Relaxed surfaces of TaTi3C4 (Pm-3m)

Miller indices refer to the conventional cell with roughly a = 4.4 Å. A slab's termination, or an adsorbate's site, needn't be the most stable one. Unless it was free, the lattice is the bulk crystal's, which may come from another functional.

A (100) slab (8 C, 2 Ta and 6 Ti atoms), relaxed in RPBE with the first 8 atoms held:
16
Lattice="4.3979 0 0 0 4.3979 0 0 0 21.4969" pbc="T T F"
C 2.199 0 6.146
C 0 2.199 6.146
Ta 0 0 6.312
Ti 2.199 2.199 6.308
C 0 0 8.399
Ti 2.199 0 8.399
Ti 0 2.199 8.399
C 2.199 2.199 8.399
Ta 0 0 10.577
C 2.199 0 10.597
C 0 2.199 10.597
Ti 2.199 2.199 10.578
Ti 2.199 0 12.7
Ti 0 2.199 12.7
C 0 0 12.825
C 2.199 2.199 12.807

A (100) slab (8 C, 2 Ta and 6 Ti atoms), relaxed in RPBE with the first 8 atoms held:
16
Lattice="4.3979 0 0 0 4.3979 0 0 0 21.4969" pbc="T T F"
C 0 0 6.161
C 2.199 2.199 6.181
Ti 2.199 0 6.288
Ti 0 2.199 6.288
Ta 0 0 8.399
C 2.199 0 8.399
C 0 2.199 8.399
Ti 2.199 2.199 8.399
C 0 0 10.616
Ti 2.199 0 10.562
Ti 0 2.199 10.562
C 2.199 2.199 10.605
Ta 0 0 12.685
Ti 2.199 2.199 12.684
C 2.199 0 12.846
C 0 2.199 12.846

A (100) slab with H added as an adsorbate (16 C, 1 H, 4 Ta and 12 Ti atoms), relaxed in RPBE with the first 16 atoms held:
33
Lattice="4.3979 4.3979 0 -4.3979 4.3979 0 0 0 21.4969" pbc="T T F"
C 0 2.199 6.146
C -2.199 4.398 6.146
C 2.199 4.398 6.146
C 0 6.597 6.146
Ta 0 0 6.312
Ti -2.199 2.199 6.308
Ti 2.199 2.199 6.308
Ta 0 4.398 6.312
C 0 0 8.399
C -2.199 2.199 8.399
Ti 0 2.199 8.399
C 2.199 2.199 8.399
Ti -2.199 4.398 8.399
C 0 4.398 8.399
Ti 2.199 4.398 8.399
Ti 0 6.597 8.399
Ti -2.198 2.2 10.543
Ta 0 0 10.57
C 0.004 2.199 10.605
Ti 2.199 2.199 10.57
C -2.199 4.401 10.605
Ta 0 4.398 10.57
C 2.199 4.394 10.605
C -0.004 6.597 10.605
Ti -0.041 2.198 12.683
Ti -2.2 4.357 12.683
Ti 2.198 4.441 12.683
Ti 0.043 6.596 12.683
C 0.001 0.001 12.827
C -2.197 2.201 12.812
C 0.001 4.399 12.827
C 2.201 2.201 12.874
H 2.186 2.186 13.998

A (100) slab with H added as an adsorbate (16 C, 1 H, 4 Ta and 12 Ti atoms), relaxed in RPBE with the first 16 atoms held:
33
Lattice="4.3979 4.3979 0 -4.3979 4.3979 0 0 0 21.4969" pbc="T T F"
C 0 0 6.161
C -2.199 2.199 6.181
C 2.199 2.199 6.181
C 0 4.398 6.161
Ti 0 2.199 6.288
Ti -2.199 4.398 6.288
Ti 2.199 4.398 6.288
Ti 0 6.597 6.288
Ta 0 0 8.399
Ti -2.199 2.199 8.399
C 0 2.199 8.399
Ti 2.199 2.199 8.399
C -2.199 4.398 8.399
Ta 0 4.398 8.399
C 2.199 4.398 8.399
C 0 6.597 8.399
Ti 0.001 6.596 10.546
C 0.001 0.005 10.618
C -2.191 2.199 10.612
Ti 0 2.199 10.55
C 2.191 2.199 10.612
Ti -2.198 4.398 10.559
C 0.001 4.393 10.618
Ti 2.2 4.397 10.559
Ta 0.002 4.439 12.669
Ti -2.166 6.596 12.668
Ti 2.17 6.596 12.669
Ta 0.002 8.753 12.669
C -2.196 4.399 12.84
C 2.201 4.398 12.84
C 0.002 6.597 12.861
C 0.002 2.201 12.98
H -0.019 2.187 14.106
